Relaxed point defects in MoSeS (P-3m1)

Each is one defect in a periodic cell, named by the atoms that it adds and removes. Nearby atoms may have rearranged, and its site needn't be the most stable one. Unless it was free, the lattice is the bulk crystal's, which may come from another functional.

V in place of one Mo atom (Mo17S18Se18V, charge +1), relaxed in HSE06:
54
Lattice="9.7245 0 0 4.8622 8.4216 0 0 0 12.8705" pbc="T T T"
S 9.728 1.839 1.501
S 3.243 1.879 1.463
S 6.491 1.882 1.466
S 4.87 4.688 1.466
S 8.112 4.689 1.469
S 11.351 4.69 1.464
S 6.451 7.514 1.502
S 9.732 7.495 1.463
S 13.011 7.517 1.502
Mo 3.246 0.003 2.933
Mo 6.478 0.007 2.934
V 9.723 0.002 2.934
Mo 4.859 2.809 2.938
Mo 8.104 2.817 2.936
Mo 11.345 2.816 2.934
Mo 3.241 5.613 2.934
Mo 6.487 5.615 2.936
Mo 9.728 5.621 2.94
Se 9.727 1.845 4.584
Se 3.242 1.878 4.606
Se 6.491 1.881 4.606
Se 4.869 4.688 4.606
Se 8.113 4.69 4.609
Se 11.352 4.689 4.611
Se 6.456 7.51 4.583
Se 9.732 7.495 4.612
Se 13.006 7.514 4.582
Se 1.618 0.928 8.253
Se 4.86 0.928 8.254
Se 8.101 0.929 8.253
Se 3.239 3.736 8.254
Se 6.481 3.736 8.255
Se 9.722 3.736 8.255
Se 4.86 6.543 8.254
Se 8.102 6.542 8.255
Se 11.342 6.542 8.255
Mo 1.623 2.805 9.925
Mo 4.865 2.805 9.925
Mo 8.107 2.804 9.925
Mo 3.245 5.613 9.925
Mo 6.486 5.613 9.926
Mo 9.728 5.612 9.928
Mo 4.865 8.42 9.924
Mo 8.106 8.42 9.925
Mo 11.349 8.42 9.925
S 1.618 0.929 11.409
S 4.86 0.93 11.408
S 8.103 0.93 11.41
S 3.24 3.737 11.408
S 6.481 3.737 11.408
S 9.723 3.736 11.411
S 4.861 6.546 11.409
S 8.101 6.546 11.411
S 11.345 6.546 11.411

V in place of one Mo atom (Mo17S18Se18V, atomic moments summing to 0.9 μB), relaxed in HSE06:
54
Lattice="9.7245 0 0 4.8622 8.4216 0 0 0 12.8705" pbc="T T T"
S 3.25 1.885 1.515
S 6.498 1.889 1.517
S 4.877 4.694 1.517
S 8.119 4.696 1.52
S 11.358 4.697 1.516
S 9.739 7.501 1.515
S 9.735 1.848 1.552
S 6.46 7.519 1.552
S 13.016 7.523 1.553
V 0.007 0.01 3
Mo 3.254 0.01 3
Mo 6.486 0.014 3.001
Mo 1.63 2.823 3.001
Mo 4.868 2.816 3.004
Mo 8.111 2.823 3.003
Mo 3.25 5.619 3.001
Mo 6.495 5.621 3.003
Mo 9.736 5.628 3.005
Se 9.735 1.851 4.643
Se 6.464 7.516 4.643
Se 13.014 7.52 4.642
Se 3.25 1.884 4.668
Se 6.498 1.887 4.669
Se 4.877 4.694 4.669
Se 8.12 4.696 4.671
Se 11.359 4.696 4.673
Se 9.739 7.501 4.673
Se 1.611 0.923 8.192
Se 4.853 0.923 8.193
Se 8.094 0.923 8.192
Se 3.232 3.73 8.193
Se 6.474 3.73 8.193
Se 9.715 3.73 8.194
Se 4.853 6.537 8.193
Se 8.095 6.537 8.194
Se 11.335 6.537 8.194
Mo 1.615 2.797 9.861
Mo 4.857 2.798 9.861
Mo 8.099 2.797 9.861
Mo 3.236 5.606 9.861
Mo 6.477 5.606 9.861
Mo 9.719 5.605 9.863
Mo 4.857 8.412 9.86
Mo 8.098 8.413 9.86
Mo 11.34 8.412 9.861
S 1.611 0.923 11.356
S 4.853 0.923 11.355
S 8.095 0.923 11.356
S 3.232 3.73 11.355
S 6.474 3.731 11.355
S 9.716 3.729 11.357
S 4.853 6.538 11.356
S 8.094 6.539 11.357
S 11.337 6.538 11.357
